Relaxed structures from a DFT study of NH3 adsorbed on AlN(10-10), with one NH2 on each top Al and one H on each top N

They can include metastable forms and reference structures, such as a clean host or a free molecule. Learned potentials proposed many of the starting structures, and made any amorphous part.

A slab (Al48H39N61), relaxed in r2SCAN+rVV10 with the first 72 atoms held:
148
Lattice="10.556 0 0 -4.6852 8.7729 0 0 0 31" pbc="T T F"
H 1.182 0.505 5
H 3.92 1.971 5
H 6.657 3.428 5
H -1.161 4.895 5
H 1.577 6.352 5
H 4.315 7.818 5
H 2.739 0.37 5.476
H 5.476 1.83 5.475
H 8.215 3.294 5.476
H 0.396 4.754 5.475
H 3.135 6.218 5.476
H 5.872 7.679 5.476
N 1.778 0.233 5.77
N 4.515 1.695 5.77
N 7.253 3.156 5.771
N -0.566 4.62 5.77
N 2.173 6.081 5.771
N 4.91 7.544 5.77
H 8.093 1.277 6.665
H 0.274 2.738 6.665
H 3.012 4.201 6.665
H 5.75 5.662 6.665
H -2.068 7.125 6.665
H 0.67 8.586 6.665
Al 1.391 0.721 7.49
Al 4.128 2.183 7.49
Al 6.866 3.645 7.49
Al -0.952 5.107 7.49
Al 1.786 6.569 7.49
Al 4.524 8.031 7.49
N 8.298 0.921 7.607
N 0.48 2.384 7.607
N 3.218 3.846 7.607
N 5.955 5.308 7.607
N -1.863 6.77 7.607
N 0.875 8.232 7.607
N 3.023 0.95 8.423
N 5.761 2.412 8.423
N -2.057 3.875 8.423
N 0.681 5.337 8.423
N 3.418 6.799 8.423
N -4.4 8.261 8.423
Al 6.633 0.752 8.457
Al 9.371 2.214 8.457
Al 1.553 3.676 8.457
Al 4.29 5.138 8.457
Al 7.028 6.6 8.457
Al -0.79 8.062 8.457
Al 0.003 0.001 10.213
N 6.924 0.212 10.232
Al 2.741 1.463 10.213
N -0.894 1.674 10.232
Al 5.479 2.925 10.213
N 1.843 3.136 10.232
Al -2.339 4.387 10.213
N 4.581 4.598 10.232
Al 0.398 5.849 10.213
N -3.237 6.06 10.232
Al 3.136 7.311 10.213
N -0.499 7.522 10.232
Al 5.278 0.001 11.131
N 1.648 0.213 11.116
Al 8.016 1.463 11.131
N 4.386 1.676 11.116
Al 0.198 2.925 11.131
N 7.124 3.138 11.116
Al 2.936 4.387 11.131
N -0.695 4.6 11.116
Al 5.673 5.849 11.131
N 2.043 6.062 11.116
Al -2.145 7.311 11.131
N 4.781 7.524 11.116
Al 1.369 0.732 12.905
N 8.295 0.944 12.919
Al 4.107 2.194 12.906
N 0.476 2.407 12.919
Al 6.845 3.656 12.906
N 3.215 3.869 12.919
Al -0.974 5.118 12.906
N 5.952 5.331 12.921
Al 1.764 6.58 12.906
N -1.866 6.792 12.92
Al 4.502 8.042 12.906
N 0.872 8.255 12.919
Al 6.65 0.731 13.822
N 3.015 0.941 13.803
Al -1.169 2.195 13.822
N 5.754 2.405 13.805
Al 1.569 3.657 13.82
N -2.066 3.869 13.807
Al 4.307 5.117 13.824
N 0.672 5.33 13.807
Al -3.511 6.58 13.824
N 3.409 6.79 13.805
Al -0.773 8.042 13.821
N -4.407 8.252 13.803
Al 10.538 0.023 15.576
N 6.929 0.217 15.611
Al 2.725 1.484 15.576
N -0.89 1.682 15.608
Al 5.463 2.944 15.58
N 1.854 3.143 15.606
Al 8.2 4.405 15.584
N 4.59 4.604 15.614
Al 0.382 5.869 15.582
N -3.228 6.067 15.617
Al 3.119 7.331 15.58
N -0.493 7.529 15.613
N 1.647 0.196 16.426
N 4.389 1.651 16.427
N 7.128 3.114 16.432
N -0.689 4.577 16.431
N 2.047 6.037 16.432
N 4.784 7.502 16.425
Al 8.036 1.447 16.548
Al 0.224 2.908 16.544
Al 2.956 4.371 16.546
Al 5.69 5.841 16.544
Al -2.127 7.306 16.539
Al 0.613 8.764 16.543
H 1.431 0.548 17.367
H 4.177 2.019 17.364
H 6.923 3.473 17.373
H -0.871 4.89 17.391
H 1.844 6.38 17.378
H 4.575 7.873 17.363
N 8.422 0.923 18.257
N 0.568 2.426 18.267
N 3.353 3.87 18.258
N 6.075 5.359 18.271
N -1.767 6.867 18.292
N 0.981 8.276 18.27
H -0.796 7.033 18.549
H 9.358 1.175 18.567
H 1.531 2.494 18.575
H 4.302 4.037 18.575
H 7.018 5.599 18.563
H 1.951 8.357 18.555
H 7.792 1.159 19.013
H -0.021 2.84 18.989
H 2.728 4.071 19.027
H 5.455 5.644 19.02
H -2.337 7.301 19.01
H 0.417 8.62 19.037
H -1.633 5.034 19.566
H 8.016 3.738 19.931
N -1.598 4.111 20
H -1.417 4.254 20.987

A slab (Al48H39N61), relaxed in r2SCAN+rVV10 with the first 72 atoms held:
148
Lattice="10.556 0 0 -4.6852 8.7729 0 0 0 31" pbc="T T F"
H 1.182 0.505 5
H 3.92 1.971 5
H 6.657 3.428 5
H -1.161 4.895 5
H 1.577 6.352 5
H 4.315 7.818 5
H 2.739 0.37 5.476
H 5.476 1.83 5.475
H 8.215 3.294 5.476
H 0.396 4.754 5.475
H 3.135 6.218 5.476
H 5.872 7.679 5.476
N 1.778 0.233 5.77
N 4.515 1.695 5.77
N 7.253 3.156 5.771
N -0.566 4.62 5.77
N 2.173 6.081 5.771
N 4.91 7.544 5.77
H 8.093 1.277 6.665
H 0.274 2.738 6.665
H 3.012 4.201 6.665
H 5.75 5.662 6.665
H -2.068 7.125 6.665
H 0.67 8.586 6.665
Al 1.391 0.721 7.49
Al 4.128 2.183 7.49
Al 6.866 3.645 7.49
Al -0.952 5.107 7.49
Al 1.786 6.569 7.49
Al 4.524 8.031 7.49
N 8.298 0.921 7.607
N 0.48 2.384 7.607
N 3.218 3.846 7.607
N 5.955 5.308 7.607
N -1.863 6.77 7.607
N 0.875 8.232 7.607
N 3.023 0.95 8.423
N 5.761 2.412 8.423
N -2.057 3.875 8.423
N 0.681 5.337 8.423
N 3.418 6.799 8.423
N -4.4 8.261 8.423
Al 6.633 0.752 8.457
Al 9.371 2.214 8.457
Al 1.553 3.676 8.457
Al 4.29 5.138 8.457
Al 7.028 6.6 8.457
Al -0.79 8.062 8.457
Al 0.003 0.001 10.213
N 6.924 0.212 10.232
Al 2.741 1.463 10.213
N -0.894 1.674 10.232
Al 5.479 2.925 10.213
N 1.843 3.136 10.232
Al -2.339 4.387 10.213
N 4.581 4.598 10.232
Al 0.398 5.849 10.213
N -3.237 6.06 10.232
Al 3.136 7.311 10.213
N -0.499 7.522 10.232
Al 5.278 0.001 11.131
N 1.648 0.213 11.116
Al 8.016 1.463 11.131
N 4.386 1.676 11.116
Al 0.198 2.925 11.131
N 7.124 3.138 11.116
Al 2.936 4.387 11.131
N -0.695 4.6 11.116
Al 5.673 5.849 11.131
N 2.043 6.062 11.116
Al -2.145 7.311 11.131
N 4.781 7.524 11.116
Al 1.369 0.732 12.906
N 8.296 0.945 12.919
Al 4.107 2.194 12.906
N 0.477 2.406 12.921
Al 6.845 3.656 12.906
N 3.214 3.868 12.92
Al -0.974 5.118 12.906
N 5.952 5.33 12.92
Al 1.764 6.58 12.905
N -1.866 6.793 12.919
Al 4.502 8.042 12.905
N 0.871 8.255 12.919
Al 6.65 0.733 13.82
N 3.015 0.945 13.807
Al -1.169 2.193 13.823
N 5.752 2.406 13.806
Al 1.57 3.656 13.824
N 8.49 3.866 13.805
Al 4.307 5.118 13.821
N 0.673 5.329 13.803
Al -3.511 6.58 13.822
N 3.41 6.79 13.803
Al -0.774 8.043 13.822
N -4.408 8.254 13.805
Al 10.543 0.02 15.58
N 6.934 0.219 15.606
Al 2.725 1.481 15.584
N -0.886 1.68 15.614
Al 5.462 2.945 15.582
N 1.852 3.143 15.616
Al 8.2 4.407 15.58
N 4.588 4.605 15.613
Al 0.377 5.872 15.576
N -3.232 6.066 15.611
Al 3.119 7.333 15.576
N -0.495 7.531 15.609
N 1.651 0.19 16.431
N 4.39 1.653 16.431
N 7.127 3.114 16.432
N -0.692 4.579 16.424
N 2.042 6.045 16.425
N 4.784 7.5 16.427
Al 8.036 1.447 16.546
Al 0.214 2.917 16.543
Al 2.953 4.382 16.539
Al 5.693 5.84 16.543
Al -2.125 7.296 16.548
Al 0.619 8.757 16.544
H 1.445 0.551 17.372
H 4.209 1.967 17.39
H 6.924 3.455 17.378
H -0.9 4.949 17.363
H 1.827 6.397 17.367
H 4.572 7.869 17.364
N 8.434 0.946 18.258
N 0.599 2.435 18.271
N 3.311 3.944 18.292
N 6.059 5.352 18.271
N -1.738 6.772 18.258
N 0.962 8.276 18.268
H 9.383 1.113 18.574
H 1.54 2.678 18.564
H 4.282 4.108 18.55
H 7.03 5.43 18.557
H -0.802 7.026 18.567
H 1.924 8.342 18.576
H 7.809 1.145 19.027
H -0.023 2.717 19.018
H 2.742 4.38 19.009
H 5.495 5.698 19.036
H -2.368 7.003 19.014
H 0.373 8.69 18.989
H 3.433 2.105 19.563
H 2.528 0.795 19.881
N 3.463 1.175 19.984
H 3.615 1.303 20.977

A slab (Al48H39N61), relaxed in r2SCAN+rVV10 with the first 72 atoms held:
148
Lattice="10.556 0 0 -4.6852 8.7729 0 0 0 31" pbc="T T F"
H 1.182 0.505 5
H 3.92 1.971 5
H 6.657 3.428 5
H -1.161 4.895 5
H 1.577 6.352 5
H 4.315 7.818 5
H 2.739 0.37 5.476
H 5.476 1.83 5.475
H 8.215 3.294 5.476
H 0.396 4.754 5.475
H 3.135 6.218 5.476
H 5.872 7.679 5.476
N 1.778 0.233 5.77
N 4.515 1.695 5.77
N 7.253 3.156 5.771
N -0.566 4.62 5.77
N 2.173 6.081 5.771
N 4.91 7.544 5.77
H 8.093 1.277 6.665
H 0.274 2.738 6.665
H 3.012 4.201 6.665
H 5.75 5.662 6.665
H -2.068 7.125 6.665
H 0.67 8.586 6.665
Al 1.391 0.721 7.49
Al 4.128 2.183 7.49
Al 6.866 3.645 7.49
Al -0.952 5.107 7.49
Al 1.786 6.569 7.49
Al 4.524 8.031 7.49
N 8.298 0.921 7.607
N 0.48 2.384 7.607
N 3.218 3.846 7.607
N 5.955 5.308 7.607
N -1.863 6.77 7.607
N 0.875 8.232 7.607
N 3.023 0.95 8.423
N 5.761 2.412 8.423
N -2.057 3.875 8.423
N 0.681 5.337 8.423
N 3.418 6.799 8.423
N -4.4 8.261 8.423
Al 6.633 0.752 8.457
Al 9.371 2.214 8.457
Al 1.553 3.676 8.457
Al 4.29 5.138 8.457
Al 7.028 6.6 8.457
Al -0.79 8.062 8.457
Al 0.003 0.001 10.213
N 6.924 0.212 10.232
Al 2.741 1.463 10.213
N -0.894 1.674 10.232
Al 5.479 2.925 10.213
N 1.843 3.136 10.232
Al -2.339 4.387 10.213
N 4.581 4.598 10.232
Al 0.398 5.849 10.213
N -3.237 6.06 10.232
Al 3.136 7.311 10.213
N -0.499 7.522 10.232
Al 5.278 0.001 11.131
N 1.648 0.213 11.116
Al 8.016 1.463 11.131
N 4.386 1.676 11.116
Al 0.198 2.925 11.131
N 7.124 3.138 11.116
Al 2.936 4.387 11.131
N -0.695 4.6 11.116
Al 5.673 5.849 11.131
N 2.043 6.062 11.116
Al -2.145 7.311 11.131
N 4.781 7.524 11.116
Al 1.369 0.731 12.906
N 8.295 0.944 12.92
Al 4.107 2.194 12.905
N 0.477 2.406 12.919
Al 6.845 3.656 12.905
N 3.214 3.869 12.919
Al -0.973 5.119 12.906
N 5.953 5.331 12.919
Al 1.764 6.58 12.906
N -1.866 6.793 12.921
Al 4.502 8.042 12.906
N 0.872 8.255 12.92
Al 6.65 0.731 13.821
N 3.015 0.942 13.803
Al -1.168 2.194 13.822
N 5.753 2.404 13.803
Al 1.568 3.657 13.822
N -2.065 3.867 13.805
Al 4.307 5.119 13.82
N 0.672 5.331 13.807
Al -3.511 6.58 13.823
N 3.409 6.792 13.806
Al -0.773 8.042 13.824
N 6.147 8.253 13.805
Al 10.542 0.021 15.58
N 6.931 0.219 15.613
Al 2.72 1.486 15.576
N -0.888 1.679 15.611
Al 5.462 2.947 15.576
N 1.848 3.145 15.609
Al 8.201 4.407 15.58
N 4.592 4.606 15.606
Al 0.382 5.868 15.584
N -3.228 6.067 15.614
Al 3.119 7.331 15.582
N -0.49 7.53 15.617
N 1.651 0.192 16.425
N 4.385 1.658 16.426
N 7.127 3.114 16.427
N -0.691 4.577 16.432
N 2.048 6.039 16.431
N 4.785 7.5 16.432
Al 8.036 1.454 16.542
Al 0.218 2.91 16.549
Al 2.962 4.37 16.544
Al 5.694 5.833 16.546
Al -2.128 7.304 16.544
Al 0.611 8.769 16.54
H 1.443 0.563 17.363
H 4.17 2.011 17.367
H 6.915 3.482 17.364
H -0.896 4.936 17.373
H 1.867 6.354 17.39
H 4.581 7.842 17.378
N 8.403 0.968 18.27
N 0.605 2.389 18.259
N 3.307 3.889 18.268
N 6.093 5.333 18.258
N -1.742 6.823 18.271
N 0.971 8.332 18.292
H 1.942 8.5 18.549
H 9.374 1.046 18.555
H 1.542 2.642 18.568
H 4.27 3.955 18.574
H 7.042 5.501 18.573
H -0.799 7.061 18.563
H 7.841 1.315 19.036
H -0.025 2.621 19.015
H 2.721 4.306 18.99
H 5.468 5.531 19.027
H -2.362 7.106 19.02
H 0.401 8.767 19.009
H 1.112 6.504 19.575
H 0.214 5.199 19.932
N 1.152 5.579 20.005
H 1.333 5.717 20.992
